Relaxed crystal structures

OsGa (Pm-3m), relaxed in r2SCAN:
{"group": "Pm-3m", "cell": {"a": 3.018}, "sites": [["Os", "1a", 0, 0, 0], ["Ga", "1b", 0.5, 0.5, 0.5]]}

OsAl (Pm-3m), relaxed in PBEsol:
{"group": "Pm-3m", "cell": {"a": 2.993}, "sites": [["Os", "1a", 0, 0, 0], ["Al", "1b", 0.5, 0.5, 0.5]]}
